Relaxed point defects in HfMgN2 (I41/amd)

Each is one defect in a periodic cell, named by the atoms that it adds and removes. Nearby atoms may have rearranged, and its site needn't be the most stable one. Unless it was free, the lattice is the bulk crystal's, which may come from another functional.

One interstitial H atom (HHf20Mg20N40, charge +1), loosely relaxed in r2SCAN:
81
Lattice="-8.8363 4.4182 0 -4.4182 -8.8363 0 4.4182 0 9.1435" pbc="T T T"
Mg -6.624 -6.618 0
Hf -8.835 -4.413 0.003
Mg -6.634 2.214 0.003
N -4.412 -6.618 0.094
N -8.84 -2.205 0.097
N -4.42 -2.21 0.089
N -8.83 2.216 0.107
N -4.424 2.213 0.091
N -8.836 -4.414 2.19
N -4.415 -4.411 2.184
N -8.833 0.002 2.189
N -4.434 0.002 2.177
Mg -2.311 -0.01 2.16
N 0.017 -0.004 2.168
Hf -4.395 -6.509 2.257
Mg -11.031 -4.41 2.311
Mg -6.636 -4.408 2.28
Mg -2.202 -4.404 2.283
Hf -8.837 -2.212 2.289
Hf -4.428 -2.201 2.283
Mg -6.62 -0.002 2.287
Hf -8.827 2.129 2.283
Hf -4.423 2.221 2.284
N -6.616 -6.639 2.363
N -2.213 -6.62 2.377
N -6.628 -2.209 2.378
N -2.205 -2.198 2.367
N -6.631 2.214 2.377
H -0.543 0.198 2.991
N -4.412 -6.643 4.458
N -8.837 -2.209 4.472
N -4.415 -2.201 4.465
N 0.005 -2.195 4.472
N -4.414 2.208 4.467
Hf -2.215 -6.626 4.576
Mg -8.832 -4.422 4.572
Mg -4.414 -4.409 4.588
Mg -0.001 -4.422 4.594
Hf -6.63 -2.207 4.571
Hf -2.204 -2.196 4.562
Mg -4.419 0.002 4.556
Hf -6.624 2.209 4.573
Hf -2.191 2.196 4.554
N -6.623 -4.42 4.666
N -2.209 -4.415 4.663
N -6.628 0.001 4.664
N -2.172 0.001 4.66
N 2.209 0 4.682
Mg 0.046 -0.022 4.833
N -2.21 -6.622 6.762
Hf -6.606 -4.421 6.84
Hf -2.215 -4.411 6.848
Mg -8.832 -2.198 6.848
N -6.625 -2.206 6.755
Mg -4.418 -2.206 6.845
N -2.213 -2.202 6.754
Hf -6.622 0.002 6.846
N -6.622 2.214 6.76
Mg -4.411 2.21 6.838
N -2.208 2.211 6.753
Mg -4.418 -6.615 6.888
N 0 -4.414 6.948
Mg -0.001 -2.213 6.874
N -4.415 0.004 6.948
Hf -2.235 0.004 6.865
Hf 2.231 0.004 6.878
N -8.836 -4.414 6.965
N -4.422 -4.415 6.955
N 0.005 0.001 6.96
N -2.212 -4.41 9.041
N -6.625 0.007 9.036
N -2.214 0.001 9.038
Hf -8.82 -4.411 9.093
N -6.642 -4.414 9.056
Hf -0.003 -4.391 9.108
Mg -6.627 -2.206 9.131
Mg -2.217 -2.209 9.139
Mg 2.217 -2.211 9.136
Hf -4.43 -0.012 9.129
Hf -0.028 0.008 9.124
N 2.21 0.004 9.057

One interstitial H atom (HHf20Mg20N40, charge -1), loosely relaxed in r2SCAN:
81
Lattice="-8.8363 4.4182 0 -4.4182 -8.8363 0 4.4182 0 9.1435" pbc="T T T"
Hf -8.854 -4.41 0.006
N -10.954 -4.287 0.015
Mg -11.036 -2.188 0.007
Mg -2.227 -2.221 0.003
Hf -8.836 -0.005 0.003
Mg -6.619 2.192 0.045
N -4.414 -6.621 0.076
N -8.805 -2.184 0.1
N -4.419 -2.203 0.094
N -4.418 2.213 0.099
N -8.911 2.155 0.159
N -8.813 -4.425 2.208
N -4.421 -4.422 2.183
N -8.828 -0.011 2.205
N -4.418 -0.005 2.19
N 0.005 -0.013 2.174
Hf -4.416 -6.654 2.25
Mg -11.037 -4.403 2.273
Mg -6.623 -4.419 2.273
Mg -2.215 -4.418 2.288
Hf -8.823 -2.198 2.291
Hf -4.424 -2.216 2.285
Hf -0.014 -2.204 2.287
Mg -6.624 -0.004 2.295
Mg -2.205 -0.006 2.266
Hf -4.41 2.213 2.283
N -6.622 -6.638 2.357
N -2.208 -6.617 2.379
N -6.623 -2.214 2.388
N -2.221 -2.215 2.385
N -6.626 2.205 2.37
N -4.413 -6.628 4.452
N -8.838 -2.198 4.47
N -4.424 -2.218 4.48
N -0.005 -2.215 4.484
N -4.418 2.206 4.477
Hf -6.61 -6.623 4.555
Hf -2.22 -6.619 4.557
Mg -8.844 -4.406 4.576
Mg -4.427 -4.424 4.578
Hf -6.627 -2.237 4.595
Hf -2.214 -2.21 4.575
Mg -8.837 -0.002 4.569
Mg -4.418 -0.007 4.561
N -2.214 -0.016 4.643
Mg -0.001 -0.003 4.563
N 2.189 -0.002 4.642
Hf -6.632 2.209 4.564
N -6.63 -4.431 4.673
N -2.214 -4.419 4.66
N -6.626 -0.003 4.663
N -2.24 -6.6 6.75
N -6.626 2.211 6.749
N -2.139 2.151 6.684
Mg -4.407 -6.633 6.847
Mg -0.012 -6.605 6.841
N -8.93 -4.291 6.84
N -6.633 -2.203 6.767
N -2.215 -2.207 6.756
Hf -2.196 -0.002 6.845
Hf 2.227 0 6.845
Mg -4.422 2.194 6.807
Hf -6.661 -4.484 6.911
Hf -2.223 -4.429 6.862
N -0.005 -4.408 6.944
Mg -4.427 -2.218 6.862
Mg 0.001 -2.213 6.851
Hf -6.624 -0.013 6.852
N -4.422 0.007 6.947
N -4.426 -4.417 6.961
N -0.012 -0.001 6.951
H -3.305 3.266 7.996
N -2.193 -4.405 9.044
N -6.63 0.003 9.043
N -2.202 0.016 9.046
N 2.208 -0.003 9.035
Mg -2.203 -6.639 9.135
Hf -0.007 -4.434 9.134
Mg -2.206 -2.207 9.137
Hf 0.007 -0.006 9.135
Hf -4.382 4.351 9.08
